Relaxed structures: P63/mmc Be(0001) on Pnma Mg2SiO4(100)

12 cells of Be(0001) on 2 of Mg2SiO4(100), with [11-20] along [001]; the film is strained by +4.8% and +1.1% in the plane and −0.2% along its normal. The learned potential PET-MAD placed the film on the substrate, for up to three pairs of terminations. DFT then relaxed up to 6 Å on each side of the interface, with the rest of the substrate held and the rest of the film rigid, and the same atoms of each slab alone.

The interface (Be72Mg32O64Si16), relaxed in r2SCAN+rVV10:
184
Lattice="4.7394 0 0 0 11.8815 0 0 0 44.8" pbc="T T F"
Mg 2.177 4.458 7.208
Mg 2.177 10.399 7.208
O 1.323 0.153 7.422
O 1.326 2.82 7.424
O 1.323 6.093 7.422
O 1.326 8.761 7.424
Si 1.975 1.486 8.096
Si 1.975 7.426 8.096
O 3.564 1.486 8.255
O 3.564 7.426 8.255
O 3.467 4.456 8.6
O 3.467 10.397 8.6
Mg 4.703 0.046 9.085
Mg 4.704 2.926 9.084
Mg 4.703 5.987 9.085
Mg 4.704 8.867 9.084
O 1.268 1.485 9.616
O 1.268 7.426 9.616
O 1.115 4.456 10
O 1.115 10.397 10
Si 2.723 4.456 10.105
Si 2.723 10.397 10.105
O 3.43 3.16 10.789
O 3.431 5.751 10.792
O 3.43 9.101 10.789
O 3.431 11.691 10.792
Mg 2.389 1.485 11.335
Mg 2.389 7.426 11.335
Mg 0.049 4.456 11.905
Mg 0.049 10.397 11.905
O 1.063 0.187 12.511
O 1.063 2.784 12.511
O 1.063 6.128 12.511
O 1.063 8.724 12.511
Si 0.347 1.485 13.214
O 3.471 1.485 13.239
Si 0.347 7.426 13.214
O 3.471 7.426 13.239
O 3.686 4.456 13.616
O 3.686 10.396 13.616
Mg 2.37 0 14.165
Mg 2.37 2.97 14.165
Mg 2.37 5.941 14.165
Mg 2.37 8.911 14.165
O 1.053 1.485 14.714
O 1.053 7.426 14.714
O 1.268 4.456 15.091
Si 4.392 4.456 15.116
O 1.268 10.396 15.091
Si 4.392 10.396 15.116
O 3.677 3.157 15.819
O 3.677 5.754 15.819
O 3.677 9.098 15.819
O 3.677 11.695 15.819
Mg 4.699 1.485 16.427
Mg 4.699 7.426 16.427
Mg 2.329 4.456 16.961
Mg 2.329 10.396 16.961
O 1.307 0.187 17.569
O 1.307 2.784 17.569
O 1.307 6.128 17.569
O 1.307 8.724 17.569
Si 2.022 1.485 18.272
O 3.638 1.485 18.297
Si 2.022 7.426 18.272
O 3.638 7.426 18.297
O 3.423 4.456 18.674
O 3.423 10.396 18.674
Mg 0 0 19.223
Mg 0 2.97 19.223
Mg 0 5.941 19.223
Mg 0 8.911 19.223
O 1.316 1.485 19.772
O 1.316 7.426 19.772
O 1.101 4.456 20.149
O 1.101 10.396 20.149
Si 2.717 4.456 20.174
Si 2.717 10.396 20.174
O 3.432 3.157 20.877
O 3.432 5.754 20.877
O 3.432 9.098 20.877
O 3.432 11.695 20.877
Mg 2.403 1.486 21.469
Mg 2.419 7.427 21.489
Mg 0.028 4.467 22.043
Mg 0.026 10.389 22.046
O 1.046 0.199 22.597
O 1.047 2.775 22.596
O 1.066 6.127 22.618
O 1.066 8.733 22.62
Si 0.332 1.487 23.291
Si 0.366 7.429 23.316
O 3.493 7.43 23.341
O 3.463 1.487 23.418
O 3.665 4.372 23.797
O 3.666 10.489 23.807
Mg 2.314 3.009 24.266
Mg 2.373 5.92 24.315
Mg 2.373 8.938 24.318
Mg 2.31 11.847 24.266
O 1.066 1.487 24.794
O 1.116 7.429 24.802
O 1.241 4.432 25.125
O 1.24 10.425 25.131
Si 4.398 4.498 25.282
Si 4.397 10.36 25.294
O 3.744 5.85 25.855
O 3.742 9.005 25.858
O 3.755 3.212 26.157
O 3.759 11.643 26.178
Mg 0.041 1.489 26.402
Mg 4.705 7.428 26.373
Be 3.438 3.383 27.768
Be 3.443 11.471 27.793
Be 2.221 1.494 28.621
Be 1.101 3.443 28.596
Be 2.219 5.449 28.611
Be 4.663 5.47 28.637
Be 2.203 9.395 28.593
Be 4.683 9.378 28.643
Be 1.088 11.355 28.624
Be 1.071 7.415 28.728
Be 4.63 1.508 28.802
Be 3.44 7.451 28.767
Be 2.237 0.121 30.408
Be 4.653 0.104 30.425
Be 4.635 4.044 30.373
Be 2.236 4.072 30.418
Be 3.438 6.021 30.432
Be 3.441 9.993 30.386
Be 1.086 2.122 30.465
Be 3.417 2.056 30.481
Be 1.073 6.058 30.463
Be 4.649 8.043 30.496
Be 2.228 8.052 30.473
Be 1.075 10.053 30.462
Be 2.237 1.478 32.24
Be 4.642 1.481 32.248
Be 1.068 3.465 32.235
Be 3.439 3.463 32.182
Be 2.244 5.438 32.222
Be 4.635 5.436 32.22
Be 1.072 7.416 32.248
Be 3.438 7.422 32.223
Be 2.25 9.412 32.222
Be 4.632 9.411 32.225
Be 1.071 11.389 32.244
Be 3.439 11.398 32.175
Be 2.256 0.106 33.999
Be 4.625 0.106 33.999
Be 1.071 2.087 33.999
Be 3.44 2.087 33.999
Be 2.256 4.067 33.999
Be 4.625 4.067 33.999
Be 1.071 6.047 33.999
Be 3.44 6.047 33.999
Be 2.256 8.027 33.999
Be 4.625 8.027 33.999
Be 1.071 10.008 33.999
Be 3.44 10.008 33.999
Be 2.252 1.455 35.78
Be 4.622 1.455 35.78
Be 1.068 3.435 35.78
Be 3.437 3.435 35.78
Be 2.252 5.416 35.78
Be 4.622 5.416 35.78
Be 1.068 7.396 35.78
Be 3.437 7.396 35.78
Be 2.252 9.376 35.78
Be 4.622 9.376 35.78
Be 1.068 11.357 35.78
Be 3.437 11.357 35.78
Be 2.252 0.11 37.596
Be 4.621 0.11 37.596
Be 1.067 2.091 37.596
Be 3.437 2.091 37.596
Be 2.252 4.071 37.596
Be 4.621 4.071 37.596
Be 1.067 6.051 37.596
Be 3.437 6.051 37.596
Be 2.252 8.032 37.596
Be 4.621 8.032 37.596
Be 1.067 10.012 37.596
Be 3.437 10.012 37.596

The strained slab of P63/mmc Be(0001) alone (Be72), relaxed in r2SCAN+rVV10:
72
Lattice="4.7394 0 0 0 11.8815 0 0 0 22.4" pbc="T T F"
Be 2.235 1.5 6.729
Be 4.605 1.5 6.729
Be 1.051 3.48 6.729
Be 3.42 3.48 6.729
Be 2.235 5.46 6.729
Be 4.605 5.46 6.729
Be 1.051 7.441 6.729
Be 3.42 7.441 6.729
Be 2.235 9.421 6.729
Be 4.605 9.421 6.729
Be 1.051 11.401 6.729
Be 3.42 11.401 6.729
Be 2.236 0.13 8.537
Be 4.605 0.13 8.537
Be 1.051 2.11 8.537
Be 3.42 2.11 8.537
Be 2.236 4.09 8.537
Be 4.605 4.09 8.537
Be 1.051 6.071 8.537
Be 3.42 6.071 8.537
Be 2.236 8.051 8.537
Be 4.605 8.051 8.537
Be 1.051 10.031 8.537
Be 3.42 10.031 8.537
Be 2.236 1.498 10.312
Be 4.605 1.498 10.312
Be 1.051 3.478 10.312
Be 3.42 3.478 10.312
Be 2.236 5.458 10.312
Be 4.605 5.458 10.312
Be 1.051 7.439 10.312
Be 3.42 7.439 10.312
Be 2.236 9.419 10.312
Be 4.605 9.419 10.312
Be 1.051 11.399 10.312
Be 3.42 11.399 10.312
Be 2.236 0.127 12.087
Be 4.606 0.127 12.087
Be 1.051 2.107 12.087
Be 3.421 2.107 12.087
Be 2.236 4.088 12.087
Be 4.606 4.088 12.087
Be 1.051 6.068 12.087
Be 3.421 6.068 12.087
Be 2.236 8.048 12.087
Be 4.606 8.048 12.087
Be 1.051 10.028 12.087
Be 3.421 10.028 12.087
Be 2.233 1.476 13.867
Be 4.603 1.476 13.867
Be 1.048 3.456 13.867
Be 3.418 3.456 13.867
Be 2.233 5.436 13.867
Be 4.603 5.436 13.867
Be 1.048 7.417 13.867
Be 3.418 7.417 13.867
Be 2.233 9.397 13.867
Be 4.603 9.397 13.867
Be 1.048 11.377 13.867
Be 3.418 11.377 13.867
Be 2.232 0.131 15.683
Be 4.602 0.131 15.683
Be 1.048 2.112 15.683
Be 3.417 2.112 15.683
Be 2.232 4.092 15.683
Be 4.602 4.092 15.683
Be 1.048 6.072 15.683
Be 3.417 6.072 15.683
Be 2.232 8.052 15.683
Be 4.602 8.052 15.683
Be 1.048 10.033 15.683
Be 3.417 10.033 15.683
